Relaxed crystal structures

Zn3TeS2 (Cmc21), relaxed in HSE06:
{"group": "Cmc2_1", "cell": {"a": 12.008, "b": 6.912, "c": 6.55}, "sites": [["Te", "4a", 0, 0.1729, 0], ["S", "8b", 0.1714, 0.3388, 0.5019], ["Zn", "4a", 0, 0.1985, 0.5989], ["Zn", "8b", 0.1807, 0.3455, 0.1399]]}
